Relaxed structures from a DFT study of a Si dangling bond (backed by two Si and one Ge, a model of the Pb1 centre) near the interface of SiO2 on Si0.5Ge0.5(001) strained to Si

They can include metastable forms and reference structures, such as a clean host or a free molecule. Learned potentials proposed many of the starting structures, and made any amorphous part.

A periodic cell (Ge88H11O138Si178, charge -1), relaxed in HSE06:
415
Lattice="10.8886 10.8886 0 -10.8886 10.8886 0 0.5626 0.159 30.5215" pbc="T T T"
O 2.864 8.156 0.149
O -8.024 8.155 0.152
O -2.517 2.666 0.272
O -2.516 13.554 0.273
Si 1.699 7.075 0.598
Si -6.949 9.311 0.641
Si 3.939 9.311 0.638
Si -6.483 15.041 0.629
Si 4.406 15.04 0.631
Si 1.7 17.963 0.601
Si -9.562 12.101 0.709
Si 1.325 12.102 0.709
Si -3.378 7.336 0.782
Si -1.742 9.102 0.753
Si -3.602 12.42 0.774
Si 7.286 12.42 0.772
Si -3.378 18.224 0.781
Si -1.742 19.99 0.753
Si -1.444 3.776 0.855
Si -1.443 14.664 0.857
Si 2.818 5.4 1.88
Ge 5.625 8.216 1.95
Si 2.819 16.287 1.883
Si -2.574 5.486 2.022
Ge -5.263 8.216 1.952
Ge 0.136 8.22 1.972
Si -8.078 10.861 2.021
Si 2.811 10.86 2.019
Ge -5.178 13.671 2.048
Ge 5.712 13.67 2.049
Si -2.573 16.374 2.021
Ge 0.136 19.108 1.972
Si -2.598 10.815 2.128
Si 8.29 10.815 2.126
Ge 0.12 2.621 2.169
Ge 0.119 13.508 2.172
Ge -6.677 6.765 3.325
Ge 4.211 6.765 3.323
Si 1.546 4.073 3.387
Ge -1.172 6.786 3.445
Si -9.398 9.537 3.438
Si 1.491 9.537 3.437
Ge -6.676 12.272 3.37
Ge 4.213 12.271 3.369
Si 1.545 14.961 3.39
Ge -1.173 17.675 3.445
Si -3.876 4.144 3.475
Si -4.003 9.546 3.484
Si 6.885 9.546 3.482
Si -3.877 15.033 3.474
Ge -1.258 12.153 3.567
Ge 9.63 12.154 3.563
Ge 0.187 5.385 4.849
Si -8.014 8.169 4.76
Si -2.583 8.188 4.806
Si 2.876 8.169 4.759
Si 2.885 13.648 4.803
Si -8.005 13.65 4.802
Ge -5.326 16.318 4.838
Ge 5.563 16.317 4.839
Si -2.584 19.078 4.805
Si -2.569 2.758 4.86
Ge 0.152 10.801 4.932
Ge -5.349 10.893 4.87
Ge 5.539 10.892 4.869
Si -2.571 13.648 4.861
Ge 0.185 16.273 4.851
Ge 0.15 21.692 4.932
Ge -3.909 6.813 6.233
Ge 1.575 6.8 6.225
Si -6.729 9.512 6.219
Si 4.159 9.511 6.219
Ge -9.34 12.262 6.236
Ge 1.551 12.26 6.236
Si -6.695 14.975 6.239
Si 4.195 14.973 6.24
Ge -3.911 17.704 6.234
Ge 1.574 17.689 6.226
Si -1.218 4.063 6.251
Si -1.275 9.485 6.276
Ge -3.922 12.272 6.256
Ge 6.967 12.271 6.255
Si -1.222 14.954 6.254
Si -1.277 20.375 6.275
Si -2.572 5.398 7.623
Ge -5.314 8.209 7.635
Ge 0.148 8.162 7.639
Ge 5.574 8.211 7.638
Si -8.041 10.849 7.635
Si 2.851 10.847 7.638
Si -2.577 16.291 7.626
Ge 0.145 19.05 7.639
Ge 0.156 2.741 7.672
Si 2.881 5.419 7.66
Si -2.591 10.862 7.656
Si 8.296 10.861 7.657
Ge 0.155 13.627 7.667
Ge -5.306 13.659 7.654
Ge 5.584 13.656 7.655
Si 2.879 16.304 7.658
Ge -1.235 6.764 9.037
Si 1.514 9.519 9.042
Ge -6.706 12.249 9.02
Ge 4.185 12.248 9.024
Si 6.994 14.974 9.05
Ge -1.237 17.655 9.04
Si 1.514 20.407 9.039
Si 1.552 4.078 9.06
Ge 4.208 6.813 9.076
Si -3.936 9.54 9.052
Si 6.951 9.541 9.057
Ge -1.255 12.241 9.078
Ge 9.633 12.24 9.079
Si -3.9 14.976 9.053
Si 1.548 14.962 9.055
Ge 4.208 17.7 9.071
Si -2.587 8.165 10.399
Si 8.297 8.165 10.405
Ge -5.33 10.893 10.446
Ge 0.159 5.391 10.464
Si 2.849 8.212 10.466
Ge 0.148 10.84 10.472
Ge 5.561 10.893 10.455
Si -7.998 13.635 10.456
Si -2.591 13.646 10.482
Si 2.885 13.63 10.453
Si 8.297 13.643 10.487
Ge -5.268 16.307 10.473
Ge 0.153 16.271 10.458
Ge 5.622 16.302 10.463
Si 2.846 19.096 10.46
Ge 0.145 21.725 10.472
Si -1.288 9.484 11.809
Si 9.604 9.478 11.815
Si -6.723 9.577 11.848
Si -1.226 4.074 11.879
Ge -3.879 6.811 11.87
Ge 1.544 6.788 11.875
Si 4.166 9.582 11.859
Ge -9.321 12.237 11.852
Ge 1.56 12.242 11.859
Ge -3.978 12.288 11.883
Ge 6.91 12.291 11.899
Si -6.653 14.96 11.866
Si -1.23 14.961 11.881
Si 4.228 14.965 11.852
Ge -3.87 17.692 11.884
Ge 1.544 17.664 11.859
Ge 0.074 8.145 13.233
Ge -5.316 8.24 13.192
Ge 5.579 8.242 13.194
Si -2.663 10.799 13.165
Si 8.232 10.797 13.178
Ge 0.064 19 13.222
Ge 0.18 2.724 13.251
Si -2.541 5.418 13.289
Si 2.929 5.409 13.262
Si -8.016 10.89 13.325
Si 2.87 10.896 13.333
Ge 0.165 13.608 13.256
Si -2.535 16.301 13.308
Si 2.918 16.286 13.252
Ge -5.318 13.69 13.389
Ge 5.537 13.687 13.388
Ge 9.616 12.136 14.503
Ge -1.314 12.152 14.497
Si 1.468 20.335 14.548
Si 1.6 4.062 14.639
Ge 4.277 6.848 14.636
Si -3.979 9.538 14.649
Si 1.464 9.48 14.585
Si 1.573 14.964 14.629
Ge 4.257 17.737 14.619
Si 6.918 9.529 14.663
Si 7.016 15.04 14.732
Ge -1.25 6.79 14.762
Ge -6.715 12.283 14.827
Si -3.826 15.002 14.763
Ge -1.216 17.645 14.787
Ge 4.139 12.301 14.857
Si 0.045 10.785 15.868
Si 8.372 13.549 15.947
Si 0.056 21.606 15.861
Si 2.81 8.176 15.971
Si -2.399 13.606 16.02
Si 2.795 19.052 15.967
Ge 0.253 5.383 16.065
Ge -5.08 5.71 16.116
Ge 5.844 5.7 16.115
Si 8.26 8.22 16.077
Si -2.633 8.25 16.076
Ge 0.209 16.177 16.116
Si 3.019 2.994 16.221
Ge -5.247 10.892 16.169
Ge 5.62 10.882 16.161
Si 2.94 13.896 16.238
O 1.082 0.876 16.59
O 0.991 11.912 16.565
Si -0.808 3.612 17.217
Si -6.896 9.602 17.342
Si 4.207 15.486 17.347
Si 4.242 4.606 17.352
Si 1.835 6.579 17.378
Si 3.999 9.598 17.364
Si 9.43 9.748 17.351
Si -1.448 9.775 17.353
Si -3.54 12.093 17.388
Si 7.315 12.056 17.398
Si 1.802 17.443 17.356
Si -0.993 14.693 17.541
Si 0.801 2.009 17.712
O 2.291 2.66 17.707
Si 0.643 13.043 17.709
O 2.175 13.65 17.709
Ge -3.95 7.187 17.77
Ge 6.969 7.153 17.789
O 3.075 5.64 17.892
O -2.484 10.933 17.901
O 8.42 10.941 17.887
O 3.078 16.552 17.892
H -7.806 10.562 18.024
H 3.08 10.56 18.035
H -1.243 4.019 18.564
O -5.872 14.872 18.638
O 5.008 14.858 18.622
O 1.103 7.198 18.693
O -0.895 8.951 18.662
O -4.095 12.904 18.695
O 6.808 12.907 18.696
O 1.103 18.106 18.673
O -0.896 19.853 18.677
Si 5.361 8.542 18.893
Si -5.556 8.557 18.893
O 0.288 12.122 19.018
O 0.327 1.241 19.055
O -3.347 4.478 19.407
Si -0.253 7.669 19.419
Si -4.573 14.281 19.389
Si 6.318 14.295 19.364
Si -0.232 18.576 19.432
O -1.292 6.414 19.459
O -3.363 15.351 19.506
O -1.271 17.335 19.535
Si -2.872 6.026 19.643
O -4.969 9.848 19.744
O 5.953 9.838 19.736
Si -2.834 16.883 19.67
O -6.12 7.528 20.05
O 4.766 7.532 20.051
Si 0.037 1.27 20.636
Si 0.021 12.144 20.595
O 0.157 8.147 20.909
O -5.071 13.949 20.875
O 5.852 13.994 20.867
O 0.223 19.08 20.902
O -1.561 12.09 21.005
O 9.339 12.083 21.003
O 0.648 2.648 21.179
O -3.126 6.311 21.237
Si -5.251 10.401 21.241
Si 5.66 10.404 21.226
O 0.687 10.789 21.211
O 0.676 13.492 21.171
O -10.166 10.828 21.268
O -6.269 11.649 21.326
O 4.67 11.674 21.285
O -3.127 17.222 21.253
O 3.238 2.953 21.54
O 3.267 13.851 21.519
Si -6.302 7.662 21.655
Si 4.585 7.677 21.654
Si -6.194 13.209 21.748
Si 4.727 13.23 21.727
Si 0.038 9.453 21.85
O -3.853 10.908 21.844
O 7.06 10.884 21.847
O 1.605 4.989 21.907
O 1.607 15.852 21.91
Si 0.081 20.357 21.873
O 3.06 7.283 22.012
O 3.065 18.15 22.011
Si 1.77 3.37 22.076
O -5.93 9.184 22.077
O 4.953 9.204 22.063
O -1.543 9.717 22.106
O 9.385 9.721 22.12
Si -2.295 11.149 22.105
Si 8.613 11.14 22.112
Si 1.787 14.23 22.058
O -5.338 6.669 22.48
O 5.541 6.685 22.487
Si -3.842 6.105 22.677
Si -3.855 16.997 22.679
Si 2.339 6.094 22.829
Si 2.339 16.961 22.825
O -3.88 4.551 23.149
O -3.906 15.438 23.137
O 0.771 9.18 23.255
O -5.686 13.41 23.275
O 5.23 13.414 23.257
O 0.805 20.068 23.279
O 1.487 2.864 23.58
O 3.47 5.26 23.63
O -2.146 11.828 23.557
O 8.753 11.834 23.557
O 1.529 13.713 23.565
O 3.475 16.139 23.631
O 1.343 6.719 23.927
O -3.135 6.953 23.865
O 1.34 17.589 23.921
O -3.161 17.833 23.884
Si -4.685 14.383 24.094
Si 6.218 14.382 24.096
H 1.948 3.266 24.32
H 1.978 14.131 24.303
Si 0.676 8.095 24.439
Si 0.676 18.963 24.443
O -0.848 7.778 24.79
O -0.858 18.66 24.757
O -3.677 13.446 24.937
O 7.219 13.442 24.943
Si -2.79 12.097 25
Si 8.107 12.094 25.002
Si 3.928 5.118 25.157
Si -2.282 7.227 25.209
O -5.551 15.237 25.165
O 5.344 15.231 25.162
Si 3.932 16 25.158
Si -2.284 18.111 25.209
O -3.691 10.811 25.445
O 7.207 10.805 25.441
O 1.399 8.667 25.747
O 2.75 4.217 25.824
O 4.066 6.567 25.838
O 2.756 15.1 25.826
O 4.071 17.451 25.838
O 1.377 19.507 25.774
O -2.128 5.828 26.027
O -1.559 12.344 26.019
O 9.337 12.337 26.021
O -2.117 16.716 26.03
O -2.935 8.365 26.168
O 7.965 8.365 26.175
O -5.445 8.831 26.222
O 5.452 8.829 26.22
Si -4.001 9.557 26.428
Si 6.895 9.554 26.429
H -8.055 10.599 26.369
H 2.853 10.629 26.398
O 0.788 2.67 26.675
O 0.786 13.559 26.672
Si -6.331 7.658 26.922
Si 4.558 7.662 26.92
Si -8.737 9.429 26.933
Si 2.161 9.45 26.931
Si -0.71 2.231 27.145
Si 2.059 3.558 27.123
Si -0.713 13.121 27.143
Si 2.057 14.445 27.123
O -1.494 3.616 27.487
Si -1.883 5.195 27.495
O 3.259 8.402 27.544
O -1.494 14.506 27.493
Si -1.881 16.085 27.499
O -7.63 8.393 27.55
O -7.725 13.512 27.834
O 3.159 13.511 27.839
O -3.971 10.17 27.934
O 6.92 10.174 27.932
O -5.552 15.047 27.926
O 5.334 15.046 27.927
O -5.461 6.839 28.027
O 5.423 6.84 28.026
O 1.093 9.941 28.047
O 1.643 4.752 28.114
O 1.641 15.642 28.11
O 1.096 20.829 28.051
O -0.667 6.033 28.194
O -0.668 16.923 28.203
O -3.253 5.369 28.329
O -5.478 12.352 28.282
O 5.408 12.352 28.281
O -3.254 16.263 28.327
O -0.528 12.062 28.363
O 10.364 12.062 28.366
Si -6.285 13.727 28.528
Si 4.601 13.726 28.529
Si -4.836 16.348 28.599
Si 6.053 16.346 28.599
Si -4.711 11.121 29.014
Si 6.177 11.122 29.012
Si 0.605 5.527 29.069
Si 0.141 10.755 29.068
Si 11.031 10.754 29.071
Si 0.606 16.414 29.072
O -0.963 9.742 29.696
O 9.925 9.741 29.696
O 1.435 6.708 29.793
O -5.775 10.221 29.84
O 5.115 10.22 29.837
O 1.439 17.594 29.795
H -3.107 7.25 29.875
H -3.107 18.139 29.874
O -3.619 11.795 29.986
O 7.268 11.797 29.985
O 0.017 4.484 30.137
O -6.464 14.053 30.104
O 4.426 14.052 30.105
O 0.023 15.368 30.14
H 2.494 2.253 30.237
O 5.786 5.387 30.202
H 2.494 13.146 30.242
O 5.786 16.274 30.202
O -9.921 11.211 30.376
O 0.968 11.215 30.372
